Relaxed structures from a DFT study of the reaction GeH3SiH3(g) → GeH3* + SiH3* (dissociative adsorption) at two neighbouring rebonded atoms at a step's foot (bare Si and bare Si) on otherwise H-covered Si(001)-2×1 with rebonded SB steps

They can include metastable forms and reference structures, such as a clean host or a free molecule. Learned potentials proposed many of the starting structures, and made any amorphous part.

A slab (GeH96Si205), relaxed in r2SCAN+rVV10 with the first 128 atoms held:
302
Lattice="15.3748 0 0 0 30.7495 0 0 0 25" pbc="T T F"
H 1.922 0.789 6
H 5.766 0.789 6
H 9.609 0.789 6
H 13.453 0.789 6
H 1.922 3.055 6
H 5.766 3.055 6
H 9.609 3.055 6
H 13.453 3.055 6
H 1.922 4.633 6
H 5.766 4.633 6
H 9.609 4.633 6
H 13.453 4.633 6
H 1.922 6.899 6
H 5.766 6.899 6
H 9.609 6.899 6
H 13.453 6.899 6
H 1.922 8.476 6
H 5.766 8.476 6
H 9.609 8.476 6
H 13.453 8.476 6
H 1.922 10.742 6
H 5.766 10.742 6
H 9.609 10.742 6
H 13.453 10.742 6
H 1.922 12.32 6
H 5.766 12.32 6
H 9.609 12.32 6
H 13.453 12.32 6
H 1.922 14.586 6
H 5.766 14.586 6
H 9.609 14.586 6
H 13.453 14.586 6
H 1.922 16.164 6
H 5.766 16.164 6
H 9.609 16.164 6
H 13.453 16.164 6
H 1.922 18.43 6
H 5.766 18.43 6
H 9.609 18.43 6
H 13.453 18.43 6
H 1.922 20.007 6
H 5.766 20.007 6
H 9.609 20.007 6
H 13.453 20.007 6
H 1.922 22.273 6
H 5.766 22.273 6
H 9.609 22.273 6
H 13.453 22.273 6
H 1.922 23.851 6
H 5.766 23.851 6
H 9.609 23.851 6
H 13.453 23.851 6
H 1.922 26.117 6
H 5.766 26.117 6
H 9.609 26.117 6
H 13.453 26.117 6
H 1.922 27.695 6
H 5.766 27.695 6
H 9.609 27.695 6
H 13.453 27.695 6
H 1.922 29.961 6
H 5.766 29.961 6
H 9.609 29.961 6
H 13.453 29.961 6
Si 1.922 1.922 6.968
Si 5.766 1.922 6.968
Si 9.609 1.922 6.968
Si 13.453 1.922 6.968
Si 1.922 5.766 6.968
Si 5.766 5.766 6.968
Si 9.609 5.766 6.968
Si 13.453 5.766 6.968
Si 1.922 9.609 6.968
Si 5.766 9.609 6.968
Si 9.609 9.609 6.968
Si 13.453 9.609 6.968
Si 1.922 13.453 6.968
Si 5.766 13.453 6.968
Si 9.609 13.453 6.968
Si 13.453 13.453 6.968
Si 1.922 17.297 6.968
Si 5.766 17.297 6.968
Si 9.609 17.297 6.968
Si 13.453 17.297 6.968
Si 1.922 21.14 6.968
Si 5.766 21.14 6.968
Si 9.609 21.14 6.968
Si 13.453 21.14 6.968
Si 1.922 24.984 6.968
Si 5.766 24.984 6.968
Si 9.609 24.984 6.968
Si 13.453 24.984 6.968
Si 1.922 28.828 6.968
Si 5.766 28.828 6.968
Si 9.609 28.828 6.968
Si 13.453 28.828 6.968
Si 0 1.922 8.327
Si 3.844 1.922 8.327
Si 7.687 1.922 8.327
Si 11.531 1.922 8.327
Si 0 5.766 8.327
Si 3.844 5.766 8.327
Si 7.687 5.766 8.327
Si 11.531 5.766 8.327
Si 0 9.609 8.327
Si 3.844 9.609 8.327
Si 7.687 9.609 8.327
Si 11.531 9.609 8.327
Si 0 13.453 8.327
Si 3.844 13.453 8.327
Si 7.687 13.453 8.327
Si 11.531 13.453 8.327
Si 0 17.297 8.327
Si 3.844 17.297 8.327
Si 7.687 17.297 8.327
Si 11.531 17.297 8.327
Si 0 21.14 8.327
Si 3.844 21.14 8.327
Si 7.687 21.14 8.327
Si 11.531 21.14 8.327
Si 0 24.984 8.327
Si 3.844 24.984 8.327
Si 7.687 24.984 8.327
Si 11.531 24.984 8.327
Si 0 28.828 8.327
Si 3.844 28.828 8.327
Si 7.687 28.828 8.327
Si 11.531 28.828 8.327
Si 0 3.844 9.629
Si 3.843 3.844 9.63
Si 7.69 3.844 9.63
Si 11.533 3.844 9.629
Si 3.857 11.523 9.62
Si 7.673 11.529 9.611
Si 11.562 11.527 9.614
Si 15.343 11.525 9.621
Si 3.863 26.91 9.615
Si 7.668 26.911 9.616
Si 11.551 26.911 9.615
Si 15.355 26.91 9.615
Si 3.864 15.381 9.668
Si 7.664 15.381 9.667
Si 11.56 15.382 9.668
Si 15.346 15.38 9.669
Si 3.876 19.218 9.711
Si 7.655 19.218 9.711
Si 11.565 19.219 9.71
Si 15.342 19.218 9.71
Si 3.868 23.056 9.669
Si 7.663 23.056 9.669
Si 11.556 23.057 9.669
Si 15.35 23.056 9.668
Si 3.838 7.717 9.792
Si 7.692 7.717 9.791
Si 11.542 7.715 9.793
Si 15.362 7.721 9.801
Si -0.001 30.718 9.793
Si 3.846 30.719 9.795
Si 7.685 30.719 9.794
Si 11.533 30.719 9.794
Si 1.921 3.843 10.945
Si 5.766 3.84 10.942
Si 9.612 3.845 10.946
Si 13.454 3.845 10.945
Si 1.913 11.495 10.87
Si 9.614 11.511 10.858
Si 9.612 15.389 10.948
Si 1.922 26.939 10.869
Si 9.609 26.94 10.869
Si 5.774 11.584 10.958
Si 13.446 11.562 10.981
Si 1.917 15.378 10.954
Si 1.921 19.217 11.006
Si 9.61 19.221 11.006
Si 1.922 23.055 10.953
Si 9.609 23.057 10.953
Si 5.765 26.857 10.958
Si 13.453 26.856 10.957
Si 5.764 15.435 11.066
Si 13.452 15.416 11.079
Si 5.765 23.009 11.073
Si 13.453 23.008 11.073
Si 1.917 7.759 11.235
Si 5.766 7.76 11.23
Si 9.617 7.762 11.224
Si 5.766 19.219 11.174
Si 13.453 19.216 11.173
Si 1.922 30.678 11.234
Si 5.766 30.658 11.245
Si 9.609 30.677 11.233
Si 13.454 30.656 11.243
Si 13.446 7.804 11.267
Si 1.909 13.391 12.163
Si 9.639 13.406 12.154
Si 1.922 25.042 12.161
Si 9.609 25.044 12.161
Si 5.751 13.479 12.334
Si 13.433 13.46 12.348
Si 1.919 17.267 12.304
Si 9.614 17.273 12.303
Si 1.921 21.167 12.304
Si 9.61 21.169 12.304
Si 5.765 24.966 12.338
Si 13.453 24.966 12.338
Si 1.922 2.009 12.428
Si 5.766 2.002 12.428
Si 9.61 2.007 12.426
Si 13.457 2 12.422
Si 1.92 5.678 12.428
Si 5.764 5.678 12.426
Si 9.617 5.683 12.429
Si 13.455 5.691 12.421
Si 1.902 9.848 12.528
Si 9.745 9.85 12.497
Si 1.922 28.587 12.525
Si 9.609 28.588 12.525
Si 5.736 9.851 12.557
Si 13.363 9.893 12.612
Si 5.764 17.273 12.558
Si 13.452 17.269 12.552
Si 5.765 21.164 12.556
Si 13.453 21.163 12.555
Si 5.766 28.557 12.559
Si 13.453 28.557 12.559
Si 7.771 10.7 13.47
Si 7.757 13.192 13.532
Si 3.845 2.637 13.642
Si 7.688 2.639 13.641
Si 11.536 2.628 13.636
Si 15.373 2.638 13.641
Si 3.843 5.047 13.641
Si 11.542 5.035 13.635
Si 15.371 5.049 13.64
Si 7.69 5.05 13.636
Si 0.049 13.122 13.569
Si 3.772 13.14 13.567
Si 11.463 13.078 13.589
Si 0.062 25.303 13.567
Si 3.781 25.303 13.567
Si 7.75 25.303 13.567
Si 11.469 25.304 13.567
Si 3.803 10.645 13.739
Si 15.364 10.618 13.737
Si 0.024 27.801 13.736
Si 3.819 27.801 13.736
Si 7.711 27.802 13.736
Si 11.507 27.802 13.736
Si 0.112 17.178 13.803
Si 3.725 17.181 13.804
Si 7.805 17.187 13.801
Si 11.418 17.178 13.805
Si 0.115 21.255 13.803
Si 3.727 21.256 13.803
Si 7.804 21.258 13.803
Si 11.416 21.256 13.803
Si 11.475 10.545 14.019
H 9.96 7.644 14.714
Si 10.844 15.05 14.882
Si 0.702 15.06 14.897
Si 3.124 15.07 14.903
Si 8.426 15.085 14.907
Si 0.711 23.369 14.9
Si 3.132 23.369 14.9
Si 8.399 23.371 14.901
Si 10.821 23.37 14.9
H -0.001 2.111 15.039
H 3.845 2.112 15.04
H 7.689 2.12 15.042
H 11.533 2.108 15.037
H 11.552 5.536 15.044
H 3.847 5.575 15.039
H 7.682 5.578 15.035
H 15.373 5.574 15.039
Si 0.712 19.216 14.979
Si 3.127 19.218 14.981
Si 8.406 19.222 14.981
Si 10.821 19.217 14.979
H 3.81 10.146 15.146
H 7.972 10.169 15.08
H 0.04 28.293 15.145
H 3.803 28.293 15.146
H 7.727 28.293 15.146
H 11.491 28.293 15.145
H 0.049 10.144 15.152
Si 10.079 7.973 16.152
H 0.224 15.069 16.313
H 3.613 15.066 16.315
H 7.918 15.059 16.312
H 11.309 15.071 16.303
H 0.226 23.369 16.313
H 3.617 23.369 16.313
H 7.914 23.371 16.314
H 11.305 23.371 16.313
H 0.219 19.218 16.39
H 3.622 19.218 16.39
H 7.909 19.22 16.39
H 11.312 19.221 16.389
Ge 8.726 9.875 16.523
H 11.465 8.276 16.565
H 9.521 6.846 16.948
H 9.343 11.216 16.881
H 7.429 9.676 17.31

A slab (GeH96Si205), relaxed in r2SCAN+rVV10 with the first 128 atoms held:
302
Lattice="15.3748 0 0 0 30.7495 0 0 0 25" pbc="T T F"
H 1.922 0.789 6
H 5.766 0.789 6
H 9.609 0.789 6
H 13.453 0.789 6
H 1.922 3.055 6
H 5.766 3.055 6
H 9.609 3.055 6
H 13.453 3.055 6
H 1.922 4.633 6
H 5.766 4.633 6
H 9.609 4.633 6
H 13.453 4.633 6
H 1.922 6.899 6
H 5.766 6.899 6
H 9.609 6.899 6
H 13.453 6.899 6
H 1.922 8.476 6
H 5.766 8.476 6
H 9.609 8.476 6
H 13.453 8.476 6
H 1.922 10.742 6
H 5.766 10.742 6
H 9.609 10.742 6
H 13.453 10.742 6
H 1.922 12.32 6
H 5.766 12.32 6
H 9.609 12.32 6
H 13.453 12.32 6
H 1.922 14.586 6
H 5.766 14.586 6
H 9.609 14.586 6
H 13.453 14.586 6
H 1.922 16.164 6
H 5.766 16.164 6
H 9.609 16.164 6
H 13.453 16.164 6
H 1.922 18.43 6
H 5.766 18.43 6
H 9.609 18.43 6
H 13.453 18.43 6
H 1.922 20.007 6
H 5.766 20.007 6
H 9.609 20.007 6
H 13.453 20.007 6
H 1.922 22.273 6
H 5.766 22.273 6
H 9.609 22.273 6
H 13.453 22.273 6
H 1.922 23.851 6
H 5.766 23.851 6
H 9.609 23.851 6
H 13.453 23.851 6
H 1.922 26.117 6
H 5.766 26.117 6
H 9.609 26.117 6
H 13.453 26.117 6
H 1.922 27.695 6
H 5.766 27.695 6
H 9.609 27.695 6
H 13.453 27.695 6
H 1.922 29.961 6
H 5.766 29.961 6
H 9.609 29.961 6
H 13.453 29.961 6
Si 1.922 1.922 6.968
Si 5.766 1.922 6.968
Si 9.609 1.922 6.968
Si 13.453 1.922 6.968
Si 1.922 5.766 6.968
Si 5.766 5.766 6.968
Si 9.609 5.766 6.968
Si 13.453 5.766 6.968
Si 1.922 9.609 6.968
Si 5.766 9.609 6.968
Si 9.609 9.609 6.968
Si 13.453 9.609 6.968
Si 1.922 13.453 6.968
Si 5.766 13.453 6.968
Si 9.609 13.453 6.968
Si 13.453 13.453 6.968
Si 1.922 17.297 6.968
Si 5.766 17.297 6.968
Si 9.609 17.297 6.968
Si 13.453 17.297 6.968
Si 1.922 21.14 6.968
Si 5.766 21.14 6.968
Si 9.609 21.14 6.968
Si 13.453 21.14 6.968
Si 1.922 24.984 6.968
Si 5.766 24.984 6.968
Si 9.609 24.984 6.968
Si 13.453 24.984 6.968
Si 1.922 28.828 6.968
Si 5.766 28.828 6.968
Si 9.609 28.828 6.968
Si 13.453 28.828 6.968
Si 0 1.922 8.327
Si 3.844 1.922 8.327
Si 7.687 1.922 8.327
Si 11.531 1.922 8.327
Si 0 5.766 8.327
Si 3.844 5.766 8.327
Si 7.687 5.766 8.327
Si 11.531 5.766 8.327
Si 0 9.609 8.327
Si 3.844 9.609 8.327
Si 7.687 9.609 8.327
Si 11.531 9.609 8.327
Si 0 13.453 8.327
Si 3.844 13.453 8.327
Si 7.687 13.453 8.327
Si 11.531 13.453 8.327
Si 0 17.297 8.327
Si 3.844 17.297 8.327
Si 7.687 17.297 8.327
Si 11.531 17.297 8.327
Si 0 21.14 8.327
Si 3.844 21.14 8.327
Si 7.687 21.14 8.327
Si 11.531 21.14 8.327
Si 0 24.984 8.327
Si 3.844 24.984 8.327
Si 7.687 24.984 8.327
Si 11.531 24.984 8.327
Si 0 28.828 8.327
Si 3.844 28.828 8.327
Si 7.687 28.828 8.327
Si 11.531 28.828 8.327
Si 0 3.844 9.63
Si 3.843 3.844 9.63
Si 7.688 3.844 9.63
Si 11.53 3.844 9.631
Si 3.862 11.527 9.614
Si 7.67 11.525 9.62
Si 11.549 11.525 9.619
Si 15.357 11.527 9.614
Si 3.863 26.911 9.616
Si 7.668 26.911 9.616
Si 11.551 26.911 9.616
Si 15.355 26.911 9.616
Si 3.867 15.381 9.667
Si 7.661 15.381 9.668
Si 11.557 15.381 9.668
Si 15.352 15.381 9.667
Si 3.877 19.218 9.711
Si 7.654 19.218 9.711
Si 11.564 19.218 9.711
Si 15.342 19.218 9.711
Si 3.868 23.056 9.669
Si 7.662 23.057 9.669
Si 11.556 23.057 9.669
Si 15.35 23.056 9.669
Si 0 7.717 9.793
Si 3.845 7.717 9.793
Si 7.687 7.717 9.795
Si 11.533 7.717 9.794
Si 3.845 30.719 9.794
Si 7.685 30.719 9.794
Si 11.533 30.719 9.794
Si 15.373 30.719 9.794
Si 1.921 3.843 10.944
Si 5.765 3.842 10.944
Si 9.609 3.845 10.947
Si 13.452 3.843 10.945
Si 1.922 11.497 10.867
Si 9.609 11.497 10.884
Si 9.609 15.388 10.95
Si 1.922 26.94 10.869
Si 9.609 26.94 10.869
Si 5.766 11.58 10.957
Si 13.452 11.58 10.956
Si 1.922 15.381 10.953
Si 1.922 19.218 11.006
Si 9.609 19.22 11.006
Si 1.922 23.056 10.953
Si 9.609 23.057 10.953
Si 5.765 26.857 10.958
Si 13.453 26.857 10.958
Si 5.763 15.431 11.071
Si 13.455 15.431 11.07
Si 5.765 23.009 11.073
Si 13.453 23.009 11.073
Si 1.922 7.756 11.234
Si 5.765 7.772 11.241
Si 9.61 7.752 11.236
Si 13.454 7.772 11.241
Si 5.766 19.219 11.174
Si 13.453 19.219 11.174
Si 1.922 30.679 11.234
Si 5.765 30.658 11.244
Si 9.609 30.678 11.233
Si 13.453 30.658 11.244
Si 1.922 13.393 12.16
Si 9.608 13.405 12.16
Si 1.922 25.043 12.161
Si 9.609 25.044 12.161
Si 5.759 13.473 12.334
Si 13.461 13.474 12.333
Si 1.922 17.269 12.304
Si 9.609 17.272 12.305
Si 1.922 21.168 12.304
Si 9.609 21.169 12.304
Si 5.766 24.966 12.338
Si 13.453 24.966 12.338
Si 1.922 2.009 12.428
Si 5.765 2.001 12.425
Si 9.608 2.007 12.427
Si 13.454 2.001 12.425
Si 1.922 5.677 12.429
Si 5.765 5.681 12.427
Si 9.609 5.676 12.439
Si 13.452 5.681 12.429
Si 1.923 9.848 12.523
Si 9.61 9.831 12.538
Si 1.922 28.588 12.525
Si 9.609 28.588 12.525
Si 5.76 9.869 12.552
Si 13.461 9.869 12.55
Si 5.765 17.273 12.556
Si 13.453 17.273 12.557
Si 5.765 21.165 12.556
Si 13.453 21.165 12.556
Si 5.765 28.557 12.559
Si 13.453 28.557 12.559
Si 3.845 2.637 13.641
Si 7.685 2.634 13.641
Si 11.533 2.631 13.639
Si 15.373 2.637 13.642
Si -0.001 5.048 13.643
Si 3.845 5.048 13.642
Si 7.683 5.045 13.646
Si 11.534 5.041 13.645
Si 0.064 13.132 13.568
Si 3.78 13.132 13.568
Si 7.744 13.15 13.557
Si 11.474 13.154 13.555
Si 0.062 25.303 13.567
Si 3.781 25.303 13.567
Si 7.75 25.304 13.567
Si 11.469 25.304 13.567
Si 0.026 10.632 13.734
Si 3.821 10.632 13.734
Si 7.703 10.653 13.688
Si 11.519 10.658 13.681
Si 0.024 27.802 13.736
Si 3.82 27.802 13.736
Si 7.711 27.802 13.736
Si 11.507 27.802 13.736
Si 0.116 17.18 13.804
Si 3.728 17.18 13.804
Si 7.803 17.182 13.805
Si 11.415 17.183 13.805
Si 0.116 21.256 13.804
Si 3.728 21.256 13.804
Si 7.803 21.258 13.804
Si 11.416 21.258 13.804
H 9.518 7.889 14.836
Si 0.712 15.066 14.901
Si 3.132 15.066 14.901
Si 8.398 15.07 14.904
Si 10.819 15.071 14.905
Si 0.712 23.369 14.9
Si 3.132 23.369 14.9
Si 8.399 23.371 14.901
Si 10.819 23.371 14.901
H -0.001 2.11 15.039
H 3.845 2.111 15.039
H 7.686 2.107 15.038
H 11.532 2.104 15.037
H -0.001 5.574 15.041
H 3.845 5.574 15.039
H 7.676 5.563 15.046
H 11.537 5.551 15.048
Si 0.715 19.218 14.981
Si 3.129 19.218 14.981
Si 8.402 19.221 14.981
Si 10.816 19.221 14.981
H 0.038 10.14 15.143
H 3.806 10.141 15.144
H 0.039 28.293 15.146
H 3.804 28.293 15.146
H 7.727 28.293 15.146
H 11.491 28.294 15.146
H 9.64 11.432 16.068
H 11.536 8.134 16.245
Ge 10.012 8.216 16.245
H 0.228 15.066 16.314
H 3.617 15.067 16.314
H 7.911 15.068 16.317
H 11.308 15.069 16.317
H 0.227 23.369 16.314
H 3.616 23.369 16.314
H 7.914 23.37 16.314
H 11.304 23.37 16.314
H 0.221 19.219 16.391
H 3.623 19.218 16.391
H 7.908 19.221 16.391
H 11.31 19.221 16.391
Si 9.282 10.339 17.011
H 9.485 7.127 17.179
H 7.817 10.347 17.241
H 9.965 10.608 18.305

A slab (GeH96Si205), relaxed in r2SCAN+rVV10 with the first 128 atoms held:
302
Lattice="15.3748 0 0 0 30.7495 0 0 0 25" pbc="T T F"
H 1.922 0.789 6
H 5.766 0.789 6
H 9.609 0.789 6
H 13.453 0.789 6
H 1.922 3.055 6
H 5.766 3.055 6
H 9.609 3.055 6
H 13.453 3.055 6
H 1.922 4.633 6
H 5.766 4.633 6
H 9.609 4.633 6
H 13.453 4.633 6
H 1.922 6.899 6
H 5.766 6.899 6
H 9.609 6.899 6
H 13.453 6.899 6
H 1.922 8.476 6
H 5.766 8.476 6
H 9.609 8.476 6
H 13.453 8.476 6
H 1.922 10.742 6
H 5.766 10.742 6
H 9.609 10.742 6
H 13.453 10.742 6
H 1.922 12.32 6
H 5.766 12.32 6
H 9.609 12.32 6
H 13.453 12.32 6
H 1.922 14.586 6
H 5.766 14.586 6
H 9.609 14.586 6
H 13.453 14.586 6
H 1.922 16.164 6
H 5.766 16.164 6
H 9.609 16.164 6
H 13.453 16.164 6
H 1.922 18.43 6
H 5.766 18.43 6
H 9.609 18.43 6
H 13.453 18.43 6
H 1.922 20.007 6
H 5.766 20.007 6
H 9.609 20.007 6
H 13.453 20.007 6
H 1.922 22.273 6
H 5.766 22.273 6
H 9.609 22.273 6
H 13.453 22.273 6
H 1.922 23.851 6
H 5.766 23.851 6
H 9.609 23.851 6
H 13.453 23.851 6
H 1.922 26.117 6
H 5.766 26.117 6
H 9.609 26.117 6
H 13.453 26.117 6
H 1.922 27.695 6
H 5.766 27.695 6
H 9.609 27.695 6
H 13.453 27.695 6
H 1.922 29.961 6
H 5.766 29.961 6
H 9.609 29.961 6
H 13.453 29.961 6
Si 1.922 1.922 6.968
Si 5.766 1.922 6.968
Si 9.609 1.922 6.968
Si 13.453 1.922 6.968
Si 1.922 5.766 6.968
Si 5.766 5.766 6.968
Si 9.609 5.766 6.968
Si 13.453 5.766 6.968
Si 1.922 9.609 6.968
Si 5.766 9.609 6.968
Si 9.609 9.609 6.968
Si 13.453 9.609 6.968
Si 1.922 13.453 6.968
Si 5.766 13.453 6.968
Si 9.609 13.453 6.968
Si 13.453 13.453 6.968
Si 1.922 17.297 6.968
Si 5.766 17.297 6.968
Si 9.609 17.297 6.968
Si 13.453 17.297 6.968
Si 1.922 21.14 6.968
Si 5.766 21.14 6.968
Si 9.609 21.14 6.968
Si 13.453 21.14 6.968
Si 1.922 24.984 6.968
Si 5.766 24.984 6.968
Si 9.609 24.984 6.968
Si 13.453 24.984 6.968
Si 1.922 28.828 6.968
Si 5.766 28.828 6.968
Si 9.609 28.828 6.968
Si 13.453 28.828 6.968
Si 0 1.922 8.327
Si 3.844 1.922 8.327
Si 7.687 1.922 8.327
Si 11.531 1.922 8.327
Si 0 5.766 8.327
Si 3.844 5.766 8.327
Si 7.687 5.766 8.327
Si 11.531 5.766 8.327
Si 0 9.609 8.327
Si 3.844 9.609 8.327
Si 7.687 9.609 8.327
Si 11.531 9.609 8.327
Si 0 13.453 8.327
Si 3.844 13.453 8.327
Si 7.687 13.453 8.327
Si 11.531 13.453 8.327
Si 0 17.297 8.327
Si 3.844 17.297 8.327
Si 7.687 17.297 8.327
Si 11.531 17.297 8.327
Si 0 21.14 8.327
Si 3.844 21.14 8.327
Si 7.687 21.14 8.327
Si 11.531 21.14 8.327
Si 0 24.984 8.327
Si 3.844 24.984 8.327
Si 7.687 24.984 8.327
Si 11.531 24.984 8.327
Si 0 28.828 8.327
Si 3.844 28.828 8.327
Si 7.687 28.828 8.327
Si 11.531 28.828 8.327
Si 3.841 3.844 9.63
Si 7.688 3.844 9.631
Si 11.532 3.844 9.629
Si 15.372 3.844 9.629
Si 3.857 11.524 9.618
Si 7.68 11.529 9.613
Si 11.565 11.528 9.615
Si 15.343 11.527 9.619
Si 3.863 26.91 9.616
Si 7.668 26.911 9.616
Si 11.551 26.911 9.615
Si 15.355 26.911 9.615
Si 3.865 15.38 9.669
Si 7.666 15.38 9.668
Si 11.56 15.381 9.67
Si 15.345 15.38 9.669
Si 3.876 19.218 9.711
Si 7.656 19.218 9.711
Si 11.565 19.219 9.71
Si 15.342 19.218 9.71
Si 3.869 23.056 9.669
Si 7.663 23.056 9.669
Si 11.556 23.057 9.668
Si 15.35 23.057 9.668
Si 3.837 7.716 9.79
Si 7.694 7.718 9.792
Si 11.544 7.715 9.793
Si 15.362 7.72 9.8
Si 3.845 30.719 9.794
Si 7.686 30.719 9.794
Si 11.533 30.719 9.794
Si 15.371 30.719 9.793
Si 1.919 3.842 10.943
Si 5.764 3.84 10.944
Si 9.61 3.846 10.944
Si 13.451 3.848 10.947
Si 1.914 11.496 10.868
Si 9.62 11.502 10.865
Si 1.922 26.939 10.869
Si 9.609 26.94 10.869
Si 5.775 11.586 10.951
Si 13.45 11.562 10.978
Si 1.917 15.379 10.952
Si 9.612 15.382 10.954
Si 1.921 19.217 11.006
Si 9.611 19.219 11.005
Si 1.922 23.055 10.953
Si 9.61 23.056 10.953
Si 5.766 26.856 10.957
Si 13.453 26.857 10.958
Si 5.767 15.435 11.068
Si 13.452 15.414 11.081
Si 5.766 23.008 11.073
Si 13.453 23.008 11.072
Si 1.917 7.759 11.233
Si 5.764 7.759 11.227
Si 9.619 7.768 11.226
Si 5.766 19.219 11.174
Si 13.454 19.216 11.173
Si 1.92 30.676 11.233
Si 5.766 30.655 11.243
Si 9.61 30.678 11.234
Si 13.452 30.66 11.245
Si 13.449 7.808 11.265
Si 1.907 13.392 12.161
Si 9.649 13.396 12.163
Si 1.922 25.042 12.161
Si 9.61 25.043 12.161
Si 5.753 13.476 12.334
Si 13.43 13.457 12.349
Si 1.92 17.267 12.303
Si 9.616 17.271 12.304
Si 1.922 21.167 12.304
Si 9.611 21.168 12.303
Si 5.766 24.966 12.338
Si 13.453 24.966 12.337
Si 1.916 2.006 12.425
Si 5.764 1.998 12.425
Si 9.612 2.01 12.427
Si 13.451 2.005 12.425
Si 1.915 5.677 12.426
Si 5.759 5.679 12.431
Si 9.616 5.687 12.423
Si 13.451 5.696 12.421
Si 1.903 9.849 12.526
Si 9.775 9.849 12.514
Si 5.739 9.852 12.542
Si 1.921 28.587 12.525
Si 9.609 28.588 12.525
Si 13.36 9.897 12.608
Si 5.766 17.273 12.559
Si 13.452 17.269 12.552
Si 5.766 21.164 12.557
Si 13.453 21.163 12.554
Si 5.765 28.556 12.559
Si 13.453 28.558 12.559
Si 7.777 10.693 13.445
Si 7.759 13.199 13.537
Si 3.841 2.626 13.637
Si 7.686 2.633 13.638
Si 11.533 2.641 13.643
Si 15.371 2.64 13.641
Si 3.834 5.035 13.638
Si 7.691 5.044 13.627
Si 11.536 5.053 13.641
Si 15.366 5.051 13.639
Si 0.049 13.121 13.567
Si 3.771 13.143 13.563
Si 11.468 13.061 13.603
Si 0.062 25.302 13.567
Si 3.781 25.302 13.567
Si 7.75 25.303 13.567
Si 11.469 25.303 13.567
Si 15.364 10.616 13.733
Si 3.807 10.651 13.728
Si 0.023 27.801 13.736
Si 3.819 27.801 13.736
Si 7.711 27.801 13.736
Si 11.508 27.802 13.736
Si 0.113 17.178 13.803
Si 3.726 17.181 13.803
Si 7.808 17.189 13.801
Si 11.42 17.176 13.806
Si 0.115 21.255 13.803
Si 3.728 21.256 13.804
Si 7.804 21.258 13.803
Si 11.417 21.256 13.803
Si 11.501 10.513 14.073
Si 10.852 15.047 14.881
Si 0.702 15.059 14.896
Si 3.123 15.072 14.902
Si 8.433 15.092 14.91
Si 0.711 23.368 14.9
Si 3.132 23.369 14.9
Si 8.4 23.37 14.9
Si 10.821 23.37 14.899
H -0.001 2.113 15.039
H 3.841 2.104 15.037
H 7.686 2.121 15.041
H 11.529 2.115 15.04
H 3.827 5.546 15.043
H 0 5.575 15.038
H 7.692 5.562 15.033
H 11.527 5.58 15.04
H 5.456 7.666 14.954
Si 0.713 19.216 14.979
Si 3.127 19.219 14.98
Si 8.408 19.223 14.982
Si 10.822 19.217 14.978
H 0.049 10.141 15.148
H 3.817 10.157 15.137
H 7.87 10.219 15.122
H 0.04 28.293 15.146
H 3.804 28.293 15.146
H 7.727 28.293 15.146
H 11.492 28.294 15.146
H 9.168 8.081 15.152
Ge 8.181 8.865 15.999
Si 6.03 7.915 16.296
H 0.225 15.068 16.312
H 3.613 15.065 16.314
H 7.921 15.064 16.313
H 11.311 15.077 16.304
H 0.227 23.369 16.313
H 3.616 23.369 16.314
H 7.916 23.37 16.314
H 11.305 23.37 16.313
H 0.221 19.218 16.389
H 3.621 19.218 16.39
H 7.912 19.221 16.391
H 11.313 19.222 16.389
H 6.183 6.649 17.049
H 5.2 8.875 17.058
H 8.852 9.464 17.226
